Relaxed structures: Ag2CdSiS4

In Ag2CdSiS4, one S atom in 16 (site 1 of 3) was replaced by O or Bi. All runs used one cell of 32 atoms, in which the atoms and the lattice relaxed.

O substituting for S (site 1 of 3) in Ag2CdSiS4 (Pmn21), 1 in 16, relaxed in r2SCAN:
32
Lattice="0 7.025 -6.5907 0 -6.9299 -6.4901 -7.6039 0.0475 -6.5404" pbc="T T T"
Ag -5.624 1.287 -16.351
S -5.488 -1.071 -15.472
Ag -1.822 -1.078 -13.103
Ag -5.991 -1.24 -12.954
Cd -3.829 2.607 -12.989
S -5.907 1.257 -12.314
S -1.713 1.352 -12.292
S -5.891 -5.626 -12.241
S -3.839 -2.101 -11.822
Ag -1.98 1.24 -9.81
Ag -5.725 1.304 -9.79
Cd 0 -2.372 -9.68
Si -3.82 -2.178 -9.688
Si -3.784 4.799 -9.738
S -5.597 -1.15 -9.072
S -2.007 5.828 -9.122
S -3.811 2.813 -8.993
S -3.793 -4.164 -8.943
S -2.116 -1.119 -8.932
S 0 2.314 -8.593
S 0 -4.536 -8.414
Ag -5.782 -1.126 -6.563
Si 0 2.314 -6.47
Ag -1.613 -1.288 -6.414
Cd -3.775 2.559 -6.448
Si 0 -4.502 -6.277
S -1.697 1.209 -5.774
S 0 4.301 -5.71
O 0 -3.028 -5.599
S -3.765 -2.149 -5.282
Cd 0 -2.571 -3.394
Ag -1.879 1.256 -3.25

O substituting for S (site 1 of 3) in Ag2CdSiS4 (Pmn21), 1 in 16, relaxed in PBEsol:
32
Lattice="0 6.8766 -6.51 0 -6.819 -6.4484 -7.5653 0.0288 -6.4792" pbc="T T T"
Ag -5.616 1.244 -16.196
S -5.485 -1.082 -15.327
Ag -1.852 -1.123 -12.988
Ag -5.919 -1.236 -12.867
Cd -3.805 2.505 -12.845
S -5.873 1.183 -12.166
S -1.711 1.257 -12.156
S -5.855 -5.591 -12.126
S -3.832 -2.08 -11.737
Ag -1.949 1.215 -9.716
Ag -5.677 1.275 -9.699
Cd 0 -2.371 -9.602
Si -3.797 -2.166 -9.596
Si -3.768 4.682 -9.627
S -5.57 -1.128 -8.97
S -1.995 5.72 -9
S -3.781 -4.16 -8.857
S -3.784 2.688 -8.888
S -2.08 -1.111 -8.847
S 0 2.244 -8.528
S 0 -4.531 -8.378
Ag -5.713 -1.152 -6.508
Ag -1.647 -1.265 -6.388
Si 0 2.266 -6.399
Cd -3.76 2.477 -6.365
Si 0 -4.44 -6.235
S -1.692 1.154 -5.687
S 0 4.264 -5.656
O 0 -2.945 -5.576
S -3.733 -2.109 -5.258
Cd 0 -2.495 -3.376
Ag -1.888 1.246 -3.219

O substituting for S (site 1 of 3) in Ag2CdSiS4 (Pmn21), 1 in 16, relaxed in r2SCAN+D3(BJ):
32
Lattice="0 6.9865 -6.5637 0 -6.8804 -6.4512 -7.5433 0.053 -6.5074" pbc="T T T"
Ag -5.575 1.295 -16.278
S -5.445 -1.035 -15.376
Ag -1.803 -1.074 -13.04
Ag -5.988 -1.243 -12.879
Cd -3.803 2.608 -12.926
S -5.852 1.242 -12.259
S -5.836 -5.592 -12.179
S -1.708 1.341 -12.235
S -3.815 -2.064 -11.764
Ag -1.969 1.242 -9.771
Ag -5.674 1.312 -9.755
Si -3.753 4.788 -9.692
Cd 0 -2.334 -9.619
Si -3.79 -2.145 -9.636
S -1.982 5.815 -9.078
S -5.561 -1.118 -9.022
S -3.764 -4.125 -8.893
S -2.099 -1.088 -8.869
S -3.779 2.808 -8.949
S 0 2.306 -8.554
S 0 -4.5 -8.373
Ag -5.74 -1.127 -6.532
Ag -1.555 -1.297 -6.371
Si 0 2.296 -6.438
Cd -3.741 2.555 -6.419
Si 0 -4.482 -6.245
S -1.691 1.189 -5.752
S 0 4.275 -5.673
O 0 -3.009 -5.564
S -3.728 -2.117 -5.256
Cd 0 -2.55 -3.368
Ag -1.869 1.259 -3.248

Bi substituting for S (site 1 of 3) in Ag2CdSiS4 (Pmn21), 1 in 16, spin-polarized, relaxed in r2SCAN:
32
Lattice="0 7.062 -6.6125 0 -7.215 -6.7748 -7.6211 -0.0765 -6.6936" pbc="T T T"
Ag -5.67 1.1 -16.733
S -5.559 -1.455 -16.112
Ag -5.421 -0.998 -13.667
Ag -1.999 -1.477 -13.271
Cd -3.75 2.431 -13.234
S -5.887 -6.158 -12.648
S -1.734 0.981 -12.566
S -5.867 1.174 -12.48
S -4.007 -2.497 -12.069
S -3.614 4.641 -11.988
Ag -5.561 1.017 -9.973
Ag -1.951 1.176 -10.04
Cd 0 -2.875 -9.932
Si -3.844 -2.451 -9.932
Si -3.777 4.688 -9.85
S -2.062 -1.379 -9.419
S -3.811 -4.445 -9.175
S -5.482 -1.364 -9.109
S -3.81 2.694 -9.094
S -2.139 5.774 -9.028
S 0 2.167 -8.631
Ag -2.2 -0.921 -6.973
Si 0 -5.021 -6.7
Ag -5.622 -1.4 -6.578
Si 0 2.27 -6.513
Cd -3.871 2.508 -6.54
Bi 0 -2.505 -5.971
S -1.754 1.25 -5.786
S 0 4.262 -5.752
Ag -2.06 1.093 -3.28
Cd 0 -2.616 -3.168
S 0 2.063 -2.076

Bi substituting for S (site 1 of 3) in Ag2CdSiS4 (Pmn21), 1 in 16, spin-polarized, relaxed in PBEsol:
32
Lattice="0 6.9481 -6.5553 0 -7.0816 -6.6979 -7.5617 -0.0667 -6.6266" pbc="T T T"
Ag -5.634 1.115 -16.577
S -5.521 -1.374 -15.931
Ag -5.359 -0.981 -13.519
Ag -2.019 -1.465 -13.137
Cd -3.706 2.38 -13.117
S -5.835 -6.07 -12.492
S -1.727 0.945 -12.421
S -5.808 1.157 -12.346
S -3.995 -2.436 -11.964
Ag -1.928 1.182 -9.95
Ag -5.545 1.028 -9.887
Cd 0 -2.792 -9.829
Si -3.82 -2.392 -9.819
Si -3.742 4.623 -9.748
S -2.04 -1.307 -9.305
S -3.782 -4.4 -9.088
S -5.458 -1.3 -8.993
S -3.78 2.614 -9.017
S -2.104 5.714 -8.921
S 0 2.124 -8.583
Ag -2.203 -0.914 -6.892
Si 0 -4.919 -6.614
Ag -5.542 -1.399 -6.51
Si 0 2.246 -6.457
Cd -3.855 2.447 -6.49
Bi 0 -2.405 -5.917
S -1.754 1.224 -5.719
S 0 4.252 -5.706
S -3.567 -2.369 -5.338
Ag -2.016 1.095 -3.26
Cd 0 -2.553 -3.136
S 0 2.025 -2.077

Bi substituting for S (site 1 of 3) in Ag2CdSiS4 (Pmn21), 1 in 16, spin-polarized, relaxed in r2SCAN+D3(BJ):
32
Lattice="0 7.0029 -6.5722 0 -7.1781 -6.7585 -7.5509 -0.0876 -6.6654" pbc="T T T"
Ag -5.61 1.071 -16.657
S -5.519 -1.467 -16.064
Ag -5.349 -0.993 -13.642
Ag -2 -1.497 -13.213
Cd -3.713 2.393 -13.165
S -5.829 -6.152 -12.592
S -1.722 0.939 -12.498
S -5.809 1.135 -12.416
S -3.998 -2.502 -12.019
S -3.553 4.588 -11.926
Ag -1.941 1.159 -9.992
Cd 0 -2.896 -9.896
Si -3.812 -2.447 -9.891
Ag -5.492 0.992 -9.932
Si -3.739 4.643 -9.798
S -2.031 -1.379 -9.399
S -3.773 -4.432 -9.13
S -5.442 -1.367 -9.062
S -3.778 2.659 -9.037
S -2.109 5.723 -8.969
S 0 2.138 -8.592
Ag -2.202 -0.905 -6.977
Si 0 -5.001 -6.675
Ag -5.551 -1.409 -6.547
Si 0 2.245 -6.48
Cd -3.838 2.48 -6.5
Bi 0 -2.485 -5.975
S -1.742 1.223 -5.75
S 0 4.23 -5.719
Ag -2.059 1.08 -3.266
Cd 0 -2.6 -3.182
S 0 2.021 -2.06

Bi substituting for S (site 1 of 3) in Ag2CdSiS4 (Pmn21), 1 in 16, spin-polarized, relaxed in HSE06:
32
Lattice="0 7.1316 -6.6315 0 -7.2525 -6.7582 -7.6584 -0.0604 -6.6948" pbc="T T T"
Ag -5.711 1.141 -16.746
S -5.573 -1.44 -16.112
Ag -5.527 -0.989 -13.644
Ag -1.99 -1.455 -13.256
Cd -3.771 2.494 -13.257
S -5.915 -6.155 -12.66
S -1.743 1.037 -12.597
S -5.897 1.233 -12.505
S -4.029 -2.486 -12.076
S -3.63 4.706 -12.013
Ag -1.947 1.201 -10.051
Ag -5.624 1.041 -9.975
Cd 0 -2.844 -9.917
Si -3.864 -2.453 -9.937
Si -3.794 4.739 -9.874
S -2.085 -1.379 -9.417
S -3.83 -4.447 -9.184
S -5.498 -1.361 -9.116
S -3.828 2.745 -9.121
S -2.16 5.831 -9.053
S 0 2.217 -8.638
Ag -2.131 -0.929 -6.949
Si 0 -5.047 -6.691
Ag -5.668 -1.394 -6.561
Cd -3.888 2.554 -6.562
Si 0 2.306 -6.519
Bi 0 -2.564 -5.904
S -1.761 1.294 -5.811
S 0 4.295 -5.757
Ag -2.035 1.101 -3.28
Cd 0 -2.621 -3.099
S 0 2.126 -2.083
